Relaxed structures: amorphous SiO2/HfO2 with an oxide layer of 75% Ba and 25% P

Each slab has the added oxide between SiO2 below and HfO2 above. Learned potentials melted, quenched and relaxed it. DFT then relaxed only its middle, for up to 12 steps.

A slab (Ba6Hf24O107P2Si24), relaxed in r2SCAN:
163
Lattice="10.5 0 0 0 10.5 0 0 0 30" pbc="T T F"
O 1.267 0.123 5.281
O 0.49 7.967 5.386
O 6.557 0.323 5.475
O 2.345 2.781 5.453
O 9.202 10.196 5.522
O 3.813 0.568 5.593
O 9.549 5.747 5.774
Si 2.338 1.19 5.91
O 1.743 5.409 5.938
O 5.148 8.707 5.882
Si 0.176 9.542 5.853
O 7.135 4.186 6.099
Si 5.132 10.328 6.138
O 4.388 4.452 6.166
Si 0.481 6.482 6.171
O 7.004 6.656 6.195
Si 2.765 4.144 6.308
Si 7.849 10.387 6.406
Si 8.097 5.47 6.475
Si 6.256 7.944 6.813
Si 5.749 4.013 6.989
O 7.51 8.94 7.077
O 1.971 1.234 7.494
O 5.652 2.505 7.543
O 0.181 9.492 7.467
O 7.8 0.941 7.668
O 0.517 6.892 7.745
O 5.297 0.058 7.764
O 2.685 3.723 7.878
O 8.501 5.274 8.05
O 5.387 7.601 8.144
Si 6.307 1.23 8.315
O 5.978 4.854 8.38
Si 0.326 8.301 8.536
Si 2.272 2.344 8.624
O 0.669 2.332 9.121
Si 7.349 5.211 9.176
O 9.305 8.222 9.186
O 3.393 8.298 9.316
Si 4.942 7.951 9.604
O 6.316 1.486 9.905
O 3.169 2.143 9.943
O 1.102 8.57 9.946
O 7.356 6.64 9.963
O 7.771 4.101 10.232
O 5.769 9.203 10.212
O 2.05 6.126 10.356
Si 2.398 7.691 10.41
Si 8.603 7.56 10.46
Si 0.292 2.578 10.653
O 0.416 4.181 10.791
O 4.832 6.819 10.785
O 9.315 2.255 11.233
O 9.684 6.718 11.309
Si 1.64 5 11.443
Si 6.025 1.631 11.513
O 8 8.69 11.489
O 1.352 1.751 11.592
Si 8.265 3.47 11.624
Si 2.967 2.348 11.652
O 2.855 4.001 11.735
Si 6.468 9.25 11.669
O 4.518 1.882 11.944
O 2.891 7.989 11.94
O 6.534 0.251 12.213
O 6.947 2.767 12.226
Si 4.368 7.268 12.333
Ba 0.574 9.611 12.543
O 8.861 4.583 12.651
O 5.592 8.345 12.697
O 0.952 5.585 12.818
Si 9.829 5.947 12.766
O 2.942 10.45 12.977
O 2.706 2.415 13.404
O 4.373 6.159 13.428
O 9.405 6.889 13.936
P 2.608 0.959 14.072
O 1.089 0.667 14.448
Ba 6.913 6.541 14.48
Ba 2.985 4.565 15.215
O 3.427 0.833 15.386
O 6.774 3.045 16.144
O 6.371 8.398 16.062
Ba 5.862 0.524 16.448
O 5.76 5.343 16.402
Ba 1.228 10.264 16.88
P 5.887 3.937 17.021
O 1.779 3.422 17.127
O 4.437 3.362 17.087
O 3.768 6.961 17.398
O 9.548 0.649 17.57
Ba 9.137 3.195 17.634
Hf 5.631 7.636 17.66
O 4.848 9.492 18.346
O 6.463 3.903 18.454
O 6.96 6.299 18.537
Hf 2.946 3.343 18.657
O 7.228 1.237 18.798
O 9.95 8.575 18.838
O 2.015 1.367 18.914
O 7.332 8.761 18.923
O 1.783 5.203 19.016
O 9.558 5.354 18.955
O 2.26 8.738 19.079
Hf 8.687 10.328 19.103
Hf 3.126 6.679 19.265
O 4.453 1.859 19.388
Hf 8.699 7.05 19.384
Hf 3.518 10.48 19.548
O 4.247 4.867 19.588
O 4.973 7.277 19.942
Hf 6.126 5.21 20.113
O 10.069 3.129 20.192
Hf 6.177 1.657 20.42
O 10.145 0.019 20.48
Hf 0.441 5.007 20.464
Hf 0.785 8.65 20.514
Hf 0.834 1.684 20.583
Hf 6.114 8.803 20.599
O 2.052 3.366 20.892
O 6.945 3.468 20.936
O 10.102 6.944 20.863
O 4.879 10.36 20.932
O 7.347 6.948 20.991
O 2.118 7.011 21.024
O 7.44 10.439 20.992
O 2.118 10.381 21.068
O 0.9 1.673 22.642
O 6.146 1.678 22.647
O 0.891 5.176 22.646
O 6.143 5.172 22.632
O 0.893 8.667 22.648
O 6.146 8.668 22.641
O 3.424 1.671 22.841
O 8.673 1.675 22.835
O 3.417 5.172 22.834
O 8.671 5.175 22.845
O 3.421 8.67 22.835
O 8.672 8.676 22.848
Hf 2.308 3.421 23.125
Hf 7.556 3.425 23.126
Hf 2.303 6.922 23.129
Hf 7.559 6.924 23.126
Hf 2.309 10.421 23.127
Hf 7.56 10.425 23.131
Hf 4.892 1.672 24.23
Hf 10.143 1.674 24.224
Hf 4.894 5.171 24.217
Hf 10.142 5.173 24.233
Hf 4.892 8.669 24.223
Hf 10.144 8.673 24.235
O 0.936 3.425 24.597
O 6.186 3.428 24.598
O 0.936 6.924 24.607
O 3.745 6.922 24.65
O 6.185 6.918 24.593
O 0.937 10.424 24.598
O 6.185 10.421 24.599
O 3.745 3.423 24.651
O 8.995 3.422 24.654
O 8.994 6.925 24.66
O 3.746 10.42 24.654
O 8.997 10.43 24.659

A slab (Ba6Hf24O107P2Si24), relaxed in r2SCAN:
163
Lattice="10.5 0 0 0 10.5 0 0 0 30" pbc="T T F"
O 7.506 3.908 5.136
O 5.923 6.235 5.326
O 10.264 2.8 5.413
Si 8.931 3.667 5.922
Si 6.281 4.722 5.897
O 1.143 0.468 6.044
O 2.437 2.69 6.05
O 4.933 3.802 5.969
O 3.517 6.931 5.955
O 5.306 8.948 5.968
O 9.44 5.187 6.232
Si 5.055 7.336 6.191
O 4.754 1.205 6.261
Si 0.943 2.064 6.329
O 1.452 8.335 6.45
Si 3.985 2.627 6.598
O 1.377 5.684 6.775
Si 4.836 10.209 6.926
Si 2.263 7.018 6.958
Si 1.723 9.815 7.029
O 8.547 2.899 7.305
O 6.855 5.044 7.387
O 3.308 9.922 7.354
Si 10.419 5.594 7.453
O 5.298 7.05 7.779
O 0.447 2.175 7.899
O 3.798 2.827 8.203
O 10.167 6.987 8.23
O 5.816 10.239 8.232
Si 6.586 6.3 8.371
O 7.691 7.498 8.436
Si 9.658 3 8.484
O 2.628 7.058 8.538
O 1.031 9.946 8.45
O 10.247 4.505 8.636
Si 9.039 7.434 9.282
Si 5.966 0.402 9.713
O 7.34 1.233 9.748
Si 3.724 2.57 9.792
O 9.479 8.879 9.845
O 6.349 5.779 9.889
Si 0.507 9.455 9.911
O 9.47 2.47 9.964
O 4.893 1.528 10.089
Si 2.691 7.332 10.107
O 2.357 1.87 10.274
O 8.818 6.234 10.383
O 4.046 8.061 10.501
O 1.351 8.173 10.474
O 3.933 3.882 10.705
Si 8.094 2.237 10.759
O 5.868 9.803 10.895
O 0.691 0.109 11.015
O 7.524 3.754 10.985
Si 7.475 5.404 11.011
O 2.489 6.013 11.013
Si 2.09 0.804 11.476
Si 4.513 9.176 11.606
O 3.304 10.267 11.596
Si 3.266 4.823 11.861
O 8.261 1.44 12.136
Ba 0.071 6.267 12.429
O 1.895 4.143 12.504
O 7.441 5.892 12.519
O 1.958 1.576 12.89
O 9.729 8.747 12.872
O 4.245 5.312 12.984
O 4.846 8.6 13.033
O 10.178 2.911 13.076
Si 1.275 2.941 13.405
Si 9.042 1.802 13.526
Ba 7.289 8.291 13.852
O 9.775 0.461 14.125
O 1.354 9.447 14.132
P 10.367 9.443 14.086
Ba 6.265 4.375 14.361
O 8.008 2.378 14.572
O 0.956 6.61 14.673
Ba 3.357 7.393 14.879
O 1.41 3.206 14.972
O 9.665 8.817 15.329
O 8.574 6.246 15.943
O 3.233 4.791 16.072
O 6.361 9.42 16.088
O 5.968 6.898 16.169
Hf 10.404 6.963 16.217
Si 1.824 4.079 16.303
O 6.93 3.89 16.894
O 0.589 5.037 16.887
Ba 8.139 1.523 16.983
P 6.03 8.232 16.963
O 1.801 3.044 17.587
Hf 7.574 5.569 17.557
O 0.692 8.221 17.566
O 4.655 8.416 17.668
O 7.198 8.004 17.998
Ba 4.375 3.776 18.221
O 9.619 2.634 18.787
O 9.232 5.435 18.839
Hf 0.559 4.068 18.892
O 6.055 5.598 18.869
O 9.319 10.453 19.042
O 2.441 10.476 19.107
O 2.325 5.147 19.154
Hf 0.676 9.237 19.229
O 5.938 10.11 19.37
Hf 3.995 9.118 19.532
Hf 7.834 9.086 19.723
O 2.123 8.078 20.005
O 9.699 8.082 20.042
O 4.225 2.098 20.274
O 7.508 2.114 20.286
Hf 9.474 1.484 20.43
O 0.958 2.575 20.455
O 4.439 7.44 20.471
Hf 2.419 1.23 20.746
Hf 2.578 6.239 20.709
Hf 9.196 6.248 20.741
Hf 5.922 1.099 20.78
Hf 5.91 6.057 20.76
O 7.397 7.475 20.758
O 0.624 0.017 21.096
O 0.558 5.383 21.06
O 4.177 5.015 21.239
O 7.66 5.005 21.261
O 4.075 10.235 21.255
O 7.685 10.288 21.288
O 2.387 1.036 22.878
O 5.888 1.04 22.878
O 9.388 1.035 22.879
O 2.386 6.283 22.861
O 5.884 6.287 22.861
O 9.39 6.284 22.865
O 2.387 3.754 23.062
O 5.889 3.759 23.064
O 9.391 3.754 23.06
O 2.386 9.009 23.069
O 5.888 9.012 23.072
O 9.386 9.008 23.069
Hf 0.639 4.871 23.343
Hf 4.137 4.87 23.343
Hf 7.641 4.87 23.341
Hf 0.637 10.123 23.36
Hf 4.137 10.123 23.36
Hf 7.638 10.124 23.362
Hf 2.388 2.286 24.46
Hf 5.889 2.288 24.459
Hf 9.39 2.288 24.459
Hf 2.386 7.529 24.451
Hf 5.887 7.53 24.451
Hf 9.387 7.532 24.452
O 0.641 0.989 24.836
O 4.139 0.988 24.835
O 7.639 0.991 24.837
O 0.64 6.234 24.82
O 4.136 6.233 24.819
O 7.636 6.236 24.814
O 0.638 3.433 24.878
O 4.137 3.431 24.876
O 7.641 3.433 24.874
O 0.635 8.676 24.882
O 4.135 8.674 24.88
O 7.638 8.676 24.884

A slab (Ba6Hf24O107P2Si24), relaxed in r2SCAN:
163
Lattice="10.5 0 0 0 10.5 0 0 0 30" pbc="T T F"
O 0.204 5.249 5.308
O 2.096 7.242 5.441
O 9.776 2.42 5.562
O 7.37 8.236 5.646
O 7.091 1.838 5.708
O 10 7.893 5.663
O 4.869 7.239 5.777
O 8.949 10.359 5.772
Si 0.604 6.722 5.928
Si 10.411 3.842 6.145
Si 8.625 1.405 6.194
Si 8.78 8.806 6.245
O 4.255 3.054 6.313
Si 3.409 7.758 6.286
O 3.461 9.398 6.31
Si 6.324 7.329 6.499
Si 5.748 2.313 6.596
O 1.421 3.504 6.728
O 7.015 5.874 6.688
O 5.224 0.851 7.117
O 9.135 4.276 7.057
Si 2.862 2.906 7.234
Si 3.783 0.12 7.341
O 2.651 1.291 7.304
O 6.499 3.457 7.468
Si 7.624 4.631 7.512
O 0.657 6.54 7.546
O 8.755 1.414 7.837
O 3.221 7.095 7.764
O 8.639 8.682 7.893
O 6.136 8.044 7.962
Si 1.826 6.92 8.587
O 3.176 3.6 8.693
O 3.758 9.966 8.802
Si 7.291 8.768 8.852
O 7.843 4.937 9.075
O 7.026 10.352 9.1
Si 8.256 0.985 9.304
O 1.688 8.317 9.409
O 1.665 5.666 9.558
O 7.737 2.347 9.989
Si 2.965 9.165 9.992
O 9.979 3.847 10.069
O 7.49 7.856 10.162
O 9.246 0.211 10.333
Si 3.417 3.885 10.332
Si 8.303 3.916 10.295
O 4.173 8.084 10.33
Si 0.698 4.801 10.533
O 4.207 5.346 10.636
O 4.206 2.751 11.086
O 1.9 3.851 11.113
Ba 5.334 0.577 11.221
O 2.692 10.167 11.181
Si 4.32 6.824 11.315
O 0.038 5.928 11.475
O 7.831 4.321 11.723
O 10.136 8.647 11.68
Si 7.275 7.809 11.773
Si 9.2 9.997 11.829
O 5.813 7.089 12.031
O 7.638 9.402 12.114
O 2.999 6.953 12.268
Si 10.03 7.172 12.335
O 8.42 7.005 12.637
Ba 1.724 1.346 12.792
O 9.704 0.472 12.964
Ba 6.07 4.317 13.519
O 5.76 1.69 13.614
Si 2.189 6.756 13.642
O 0.581 7.12 13.606
O 5.177 9.749 13.579
O 2.639 5.324 14.316
P 5.259 0.488 14.428
O 3.709 0.859 14.774
O 2.83 7.632 14.861
O 5.104 6.156 15.179
O 1.397 0.639 15.521
Ba 8.58 1.141 15.504
Si 3.555 6.185 15.48
O 6.034 0.297 15.718
O 7.266 3.729 15.684
P 2.797 0.755 16.129
Ba 6.181 8.273 16.338
Ba 0.705 8.483 16.486
O 3.171 9.937 16.843
O 3.112 2.042 16.868
Si 8.064 4.238 16.933
O 3.026 6.051 16.946
O 8.667 9.482 16.874
O 8.623 5.764 16.982
O 9.193 3.095 17.274
O 7.447 4.248 18.58
O 4.576 7.833 18.641
O 7.317 0.809 18.747
O 9.848 0.753 18.727
O 4.614 4.278 18.67
O 7.251 7.835 18.727
O 9.834 7.827 18.697
O 2.016 7.902 18.73
O 4.591 0.759 18.786
O 2.095 4.236 18.767
O 2.07 0.748 18.881
Hf 3.404 5.991 18.939
Hf 8.64 9.582 18.899
Hf 3.411 2.504 18.963
Hf 8.543 6.276 18.951
Hf 8.626 2.334 19.075
Hf 3.387 9.58 19.059
O 10.141 5.79 20.081
Hf 5.968 4.279 20.23
Hf 0.731 0.761 20.29
Hf 5.96 0.769 20.285
O 10.159 2.689 20.307
Hf 0.941 4.265 20.346
Hf 0.746 7.795 20.255
Hf 5.919 7.819 20.29
O 4.875 2.563 20.483
O 4.869 6.033 20.452
O 10.121 9.513 20.473
O 4.816 9.521 20.563
O 2.193 2.523 20.74
O 7.392 2.583 20.716
O 7.4 6.018 20.663
O 2.153 6.068 20.696
O 2.131 9.499 20.748
O 7.364 9.537 20.691
O 1.001 0.787 22.397
O 6.25 0.786 22.398
O 1 4.285 22.394
O 6.25 4.286 22.399
O 0.999 7.792 22.396
O 6.25 7.785 22.396
O 3.529 0.79 22.591
O 8.779 0.784 22.596
O 3.529 4.289 22.593
O 8.777 4.283 22.593
O 3.528 7.791 22.588
O 8.778 7.787 22.594
Hf 2.414 2.539 22.879
Hf 7.663 2.533 22.883
Hf 2.414 6.041 22.876
Hf 7.664 6.035 22.881
Hf 2.411 9.54 22.877
Hf 7.663 9.536 22.882
Hf 4.998 0.787 23.983
Hf 10.251 0.785 23.985
Hf 5 4.288 23.984
Hf 10.251 4.284 23.98
Hf 4.998 7.789 23.98
Hf 10.25 7.788 23.982
O 1.047 6.04 24.35
O 6.289 9.536 24.35
O 1.046 2.539 24.352
O 3.853 2.54 24.408
O 6.295 2.536 24.356
O 9.104 2.536 24.41
O 3.854 6.041 24.403
O 6.296 6.04 24.356
O 9.106 6.035 24.405
O 1.042 9.54 24.352
O 3.847 9.54 24.407
O 9.099 9.536 24.415

A slab (Ba6Hf24O107P2Si24), relaxed in r2SCAN:
163
Lattice="10.5 0 0 0 10.5 0 0 0 30" pbc="T T F"
O 7.592 0.254 5.382
O 5.003 0.852 5.372
O 8.409 8.034 5.387
O 10.147 10.115 5.608
O 2.281 0.068 5.658
O 4.732 4.597 5.822
O 7.334 5.437 5.759
O 6.743 2.852 5.928
Si 8.635 9.6 5.909
Si 6.46 1.243 6.042
O 3.147 2.494 6.125
O 2.041 4.934 6.096
Si 3.574 0.929 6.17
O 9.927 5.965 6.192
Si 8.407 6.592 6.218
Si 6.264 4.363 6.377
Si 3.355 4.049 6.51
Si 0.918 10.482 6.556
Si 0.693 5.272 6.963
O 0.814 1.424 7.279
O 8.428 9.501 7.519
O 3.861 0.274 7.646
O 6.341 0.931 7.635
O 0.218 3.897 7.628
O 7.872 6.981 7.71
O 5.873 8.886 7.826
O 0.94 9.397 7.76
O 6.105 4.55 8.009
O 3.555 4.084 8.136
O 1.153 6.205 8.191
Si 7.405 8.448 8.214
Si 5.293 10.36 8.287
Si 0.314 2.493 8.369
O 9.287 2.164 8.762
Si 4.897 4.13 9.049
Si 1.274 9.268 9.351
O 5.095 2.563 9.496
O 1.324 2.556 9.617
Si 1.02 6.416 9.798
O 2.832 9.038 9.781
O 5.331 0.024 9.886
O 0.441 7.999 9.9
O 7.427 8.517 9.862
O 0.719 0.077 10.197
Si 8.584 2.468 10.22
O 7.951 3.945 10.267
O 2.612 6.49 10.26
O 5.305 4.864 10.424
Si 5.653 1.477 10.535
O 7.316 1.497 10.666
O 0.128 5.464 10.651
O 4.977 7.722 10.656
Si 0.919 1.588 10.83
Si 3.368 7.818 10.761
O 7.255 6.309 11.095
Si 6.532 7.764 11.066
Si 6.782 4.747 11.157
O 9.844 2.003 11.257
Ba 9.061 9.835 11.813
O 2.076 1.561 11.92
O 4.851 1.577 11.936
O 2.961 8.062 12.311
O 6.858 8.434 12.486
Si 3.453 2.222 12.572
O 3.496 3.769 12.633
O 6.92 4.181 12.623
Ba 9.463 5.936 12.766
O 0.279 8.267 12.848
Si 1.766 8.374 13.36
O 7.719 0.125 13.775
O 0.379 4.051 13.828
O 2.085 9.858 13.965
O 4.791 9.894 14.023
O 3.426 1.625 14.139
Ba 6.98 2.471 14.446
Hf 6.596 9.299 14.478
Si 3.437 0.039 14.58
O 1.984 7.28 14.632
Ba 2.923 4.608 14.82
O 9.589 2.114 14.969
P 10.194 3.512 15.073
O 7.212 7.24 15.204
O 8.941 4.486 15.354
O 5.337 5.484 15.538
O 9.978 7.092 15.508
Si 1.016 7.189 15.965
P 5.98 6.722 16.065
O 5.06 7.969 16.133
O 0.699 3.528 16.231
O 3.277 10.394 16.177
O 6.705 10.414 16.278
Hf 8.697 6.024 16.678
Ba 0.777 1.006 16.844
O 1.445 5.896 16.843
O 1.399 8.462 16.914
O 6.769 6.411 17.395
Hf 3.516 8.73 17.42
Hf 6.42 0.495 18.09
O 9.088 4.556 18.072
O 5.503 2.354 18.153
O 9.746 6.923 18.167
O 3.936 6.995 18.338
O 4.677 10.01 18.466
O 10.033 10.084 18.509
Hf 0.635 5.084 18.559
O 0.419 2.964 18.777
O 8.032 1.513 18.988
Hf 0.445 8.36 18.955
O 2.33 9.207 19.12
O 7.226 9.577 19.377
O 2.4 4.424 19.598
Hf 8.913 3.235 19.692
O 1.394 6.691 19.682
Hf 5.388 3.187 19.903
O 7.123 4.02 19.997
Ba 7.142 6.93 20.034
O 2.393 1.277 20.067
Hf 3.346 6.465 20.107
Hf 8.876 10.388 20.083
Hf 3.675 10.241 20.225
Hf 1.443 2.885 20.483
O 10.224 4.577 20.614
O 4.724 5.022 20.62
O 9.835 8.591 20.639
O 5.014 1.346 20.684
O 9.994 1.601 20.743
O 4.418 8.288 20.724
O 3.337 3.151 22.314
O 8.586 3.154 22.325
O 3.335 6.655 22.318
O 8.582 6.657 22.331
O 3.333 10.146 22.314
O 8.58 10.15 22.326
O 5.866 3.15 22.515
O 0.613 3.152 22.519
O 0.611 6.652 22.518
O 5.865 6.65 22.512
O 0.609 10.147 22.523
O 5.862 10.148 22.52
Hf 4.753 1.399 22.797
Hf 10.001 1.399 22.808
Hf 4.751 4.899 22.796
Hf 9.999 4.9 22.811
Hf 4.748 8.398 22.799
Hf 9.995 8.4 22.813
Hf 2.091 3.148 23.902
Hf 7.336 3.148 23.908
Hf 2.086 6.649 23.904
Hf 7.33 6.649 23.912
Hf 2.089 10.146 23.904
Hf 7.334 10.148 23.912
O 0.944 1.4 24.331
O 3.384 1.396 24.267
O 6.189 1.4 24.331
O 8.631 1.401 24.279
O 0.943 4.902 24.333
O 3.384 4.895 24.271
O 6.187 4.902 24.328
O 8.63 4.897 24.286
O 0.942 8.396 24.335
O 3.384 8.401 24.278
O 6.187 8.396 24.331
O 8.63 8.404 24.291

A slab (Ba6Hf24O107P2Si24), relaxed in r2SCAN:
163
Lattice="10.5 0 0 0 10.5 0 0 0 30" pbc="T T F"
O 1.678 7.81 5.291
O 2.26 10.498 5.524
O 1.025 2.388 5.734
O 1.518 5.007 5.789
O 9.948 6.637 5.756
O 4.038 8.484 5.943
Si 2.509 8.99 6.049
O 7.526 5.428 6.062
Si 1.042 6.544 6.072
Si 2.102 1.363 6.399
O 3.497 2.172 6.389
O 5.216 6.1 6.424
O 5.687 0.768 6.549
O 5.747 3.474 6.464
Si 0.705 3.779 6.508
O 9.637 4.157 6.482
Si 9.001 5.64 6.611
Si 6.244 4.941 6.91
Si 4.978 2.168 7.003
Si 4.938 7.596 6.952
O 6.199 8.6 7.224
O 2.074 9.091 7.602
O 1.365 6.654 7.671
Si 6.011 10.142 7.69
O 1.629 1.094 7.947
O 0.963 3.523 8.111
O 8.922 6.267 8.102
O 4.189 7.248 8.32
O 7.383 0.137 8.358
O 9.574 1.588 8.407
O 6.573 4.87 8.517
O 4.911 2.234 8.646
Si 1.471 7.997 8.597
O 4.709 10.22 8.716
Si 0.591 2.062 8.751
O 10.448 8.305 9.024
Si 8.236 1.189 9.226
O 7.384 2.537 9.277
Si 9.159 7.338 9.296
O 7.746 8.155 9.484
Si 4.744 0.995 9.753
Si 6.818 3.927 9.805
Si 3.929 7.403 9.889
O 2.388 7.913 9.938
O 0.762 2.229 10.345
O 5.123 8.34 10.493
O 8.556 0.581 10.703
O 3.47 0.997 10.714
O 2.906 3.8 10.65
O 9.383 6.63 10.745
Si 6.706 8.063 10.723
O 6 0.835 10.808
O 5.521 3.856 10.778
O 8.016 4.4 10.778
O 4.066 6.089 10.776
Si 1.525 3.312 11.351
Si 4.148 4.57 11.351
O 6.821 6.604 11.382
Si 8.258 5.779 11.593
Si 7.251 0.26 11.691
O 7.111 9.148 11.85
O 0.62 4.392 12.01
Si 3.225 1.082 12.347
O 2.021 2.24 12.532
O 2.441 10.219 12.768
O 4.213 4.615 12.947
O 7.644 0.852 13.102
O 8.436 5.589 13.121
Ba 10.261 1.115 13.181
O 4.405 1.617 13.234
Ba 6.616 3.165 13.543
Ba 4.934 7.173 13.602
Ba 0.241 6.089 13.889
O 2.514 7.773 13.933
Si 2.022 9.283 14.099
O 0.446 9.47 14.299
O 5.372 9.655 14.694
O 10.228 3.831 14.937
Ba 2.988 3.07 15.065
O 6.505 4.872 15.277
O 2.908 10.067 15.295
Ba 7.878 9.758 15.698
P 4.421 10.144 15.785
O 8.587 1.865 15.958
Si 9.953 2.775 16.084
O 4.648 1.147 16.171
O 0.851 1.885 16.152
O 7.666 6.996 16.152
P 6.561 5.926 16.331
O 5.137 6.55 16.354
O 4.636 9.286 17.025
O 9.821 3.206 17.702
O 2.993 3.105 17.797
O 6.887 5.392 17.763
O 6.806 0.234 17.884
O 9.835 8.364 17.925
O 6.31 2.844 18.013
O 2.704 5.9 17.975
O 2.553 8.373 17.98
O 2.79 0.618 18.113
O 9.884 0.643 18.086
O 9.919 5.841 18.062
Hf 4.338 7.363 18.148
Hf 1.165 1.796 18.229
Hf 8.104 1.798 18.247
Hf 4.561 1.806 18.268
O 6.373 7.927 18.329
Hf 8.226 7.121 18.414
Hf 1.019 7.151 18.486
Hf 2.902 4.492 19.424
Hf 6.343 4.334 19.525
Hf 9.873 4.454 19.51
Hf 6.37 9.598 19.524
Hf 2.764 9.713 19.546
O 1.119 3.34 19.572
Hf 9.837 9.762 19.551
O 8.171 3.303 19.681
O 4.706 5.833 19.697
O 4.575 3.3 19.771
O 4.467 8.601 19.766
O 4.729 0.595 19.886
O 1.021 8.56 19.925
O 8.183 8.58 19.856
O 1.091 0.608 19.987
O 8.118 0.628 19.997
O 1.121 5.828 20.026
O 8.106 5.822 19.988
O 2.872 4.709 21.643
O 6.374 4.71 21.644
O 9.874 4.711 21.646
O 2.873 9.96 21.632
O 6.371 9.962 21.632
O 9.874 9.965 21.63
O 2.872 1.986 21.826
O 6.373 1.986 21.83
O 9.873 1.99 21.828
O 2.873 7.233 21.837
O 6.374 7.234 21.836
O 9.874 7.236 21.826
Hf 1.122 0.871 22.114
Hf 4.621 0.87 22.112
Hf 8.123 0.873 22.113
Hf 1.122 6.119 22.127
Hf 4.623 6.12 22.128
Hf 8.124 6.119 22.128
Hf 2.873 3.452 23.222
Hf 6.373 3.452 23.224
Hf 9.873 3.452 23.226
Hf 2.873 8.708 23.219
Hf 6.374 8.709 23.218
Hf 9.874 8.707 23.213
O 1.123 2.303 23.645
O 4.621 2.303 23.642
O 8.123 2.303 23.646
O 1.124 4.745 23.599
O 4.622 4.745 23.597
O 8.122 4.745 23.6
O 1.118 7.558 23.648
O 8.127 7.559 23.648
O 1.122 9.998 23.584
O 4.621 9.999 23.586
O 8.12 9.998 23.582
O 4.623 7.558 23.651

A slab (Ba6Hf24O107P2Si24), relaxed in r2SCAN:
163
Lattice="10.5 0 0 0 10.5 0 0 0 30" pbc="T T F"
O 0.426 2.668 5.229
O 5.72 2.302 5.294
O 3.056 2.138 5.351
O 8.345 2.953 5.381
O 6.562 4.777 5.859
Si 6.883 3.196 5.989
Si 4.426 1.811 6.142
Si 9.728 3.36 6.089
Si 1.737 2.535 6.184
O 10.031 4.957 6.214
O 4.343 6.039 6.184
O 3.531 8.483 6.262
O 1.696 6.511 6.363
O 4.562 0.267 6.518
Si 3.181 6.99 6.764
Si 5.746 5.693 6.908
O 1.871 3.975 6.953
Si 0.891 5.282 7.054
O 1.403 1.349 7.261
O 6.633 6.939 7.396
Si 4.098 9.515 7.385
O 4.299 2.592 7.565
O 6.863 2.815 7.584
O 9.836 2.84 7.644
O 9.449 0.381 8.118
Si 0.095 1.511 8.216
O 5.412 4.876 8.27
O 5.341 8.984 8.274
Si 5.512 3.273 8.384
O 3.284 7.019 8.398
O 7.892 8.933 8.446
O 2.936 9.624 8.536
O 0.522 5.616 8.593
Si 6.588 8.017 8.6
Si 8.572 10.156 9.216
Si 2.616 8.228 9.299
O 1.012 8.041 9.359
O 7.531 0.813 9.597
O 0.557 1.806 9.729
Si 0.283 6.654 9.799
O 5.591 2.496 9.877
O 6.251 7.7 10.141
O 9.28 7.028 10.297
O 9.318 9.637 10.558
Si 6.485 1.336 10.67
O 3.23 8.238 10.774
O 1.037 6.075 11.083
Si 0.543 2.485 11.216
O 5.801 10.368 11.214
O 1.797 3.588 11.263
O 9.616 3.291 11.403
Si 9.111 8.218 11.422
Si 6.122 8.707 11.436
O 7.277 2.037 11.927
Si 1.992 5.072 11.873
O 3.486 5.777 11.885
O 7.606 8.525 12.053
Si 3.546 7.422 12.186
O 0.689 1.376 12.33
Si 8.33 3.321 12.402
O 5.07 8.008 12.44
O 7.525 4.641 12.585
O 10.028 8.194 12.693
Ba 2.676 10.488 13.025
Ba 8.99 0.129 13.323
O 2.555 7.91 13.295
O 1.502 5.111 13.434
O 8.862 2.768 13.9
O 3.099 3.051 14.127
Ba 5.59 4.069 14.088
Si 1.997 4.088 14.601
O 6.818 10.045 14.619
O 0.621 9.934 14.833
O 4.335 0.07 14.894
Ba 0.559 7.259 14.918
O 0.616 3.461 15.171
P 5.766 0.347 15.395
O 5.999 1.859 15.396
Si 9.613 2.909 15.359
O 4.565 6.634 15.514
O 9.878 1.341 15.819
O 2.499 4.969 15.933
Ba 6.802 7.768 16.011
P 0.127 10.499 16.161
O 8.809 3.729 16.426
Ba 3.374 1.946 16.547
Si 3.95 5.605 16.525
O 8.99 6.521 16.483
O 5.015 4.38 16.725
O 9.493 9.63 16.734
O 5.79 10.317 16.895
O 1.324 0.169 17.092
Hf 8.808 5.203 17.843
O 3.548 5.933 18.111
O 6.899 6.014 18.224
O 0.906 2.951 18.411
O 0.296 5.592 18.483
O 3.675 0.597 18.648
O 7.197 3.483 18.642
O 7.15 8.565 18.564
O 3.741 3.37 18.736
O 0.383 8.415 18.674
O 3.743 8.668 18.683
Hf 5.538 4.546 18.785
Hf 9.005 9.574 18.803
Hf 1.99 4.564 18.917
Hf 5.48 9.938 18.924
O 7.66 0.538 19.09
Hf 1.932 9.904 19.088
O 10.408 0.367 19.347
O 8.851 6.074 19.91
Hf 0.375 2.122 20.137
Hf 7.231 2.171 20.142
Hf 0.189 7.039 20.082
Hf 7.132 7.161 20.052
Hf 3.71 7.279 20.124
Hf 3.769 1.965 20.208
O 5.361 6.042 20.228
O 5.505 0.88 20.32
O 2.041 6.075 20.301
O 2.045 0.86 20.49
O 9.066 2.958 20.604
O 5.501 3.366 20.61
O 8.97 8.533 20.564
O 2.037 8.593 20.65
O 5.5 8.596 20.588
O 2.002 3.429 20.665
O 0.257 2.149 22.285
O 3.76 2.149 22.281
O 7.267 2.147 22.285
O 0.257 7.4 22.274
O 3.758 7.401 22.275
O 7.262 7.396 22.276
O 0.255 4.674 22.476
O 3.757 4.673 22.478
O 7.26 4.673 22.477
O 0.257 9.927 22.468
O 3.761 9.927 22.47
O 7.26 9.924 22.466
Hf 2.005 3.56 22.767
Hf 5.508 3.562 22.768
Hf 9.007 3.556 22.771
Hf 2.007 8.813 22.755
Hf 5.509 8.81 22.758
Hf 9.008 8.807 22.754
Hf 0.257 0.892 23.864
Hf 3.76 0.896 23.863
Hf 7.261 0.889 23.864
Hf 0.256 6.148 23.86
Hf 3.755 6.149 23.861
Hf 7.258 6.146 23.863
O 2.01 2.187 24.238
O 5.507 2.188 24.238
O 9.009 2.184 24.246
O 2.004 7.44 24.227
O 5.504 7.442 24.233
O 9.008 7.439 24.232
O 2.005 4.999 24.291
O 5.507 5.001 24.29
O 9.005 4.997 24.294
O 2.008 10.246 24.283
O 5.512 10.245 24.286
O 9.006 10.241 24.284
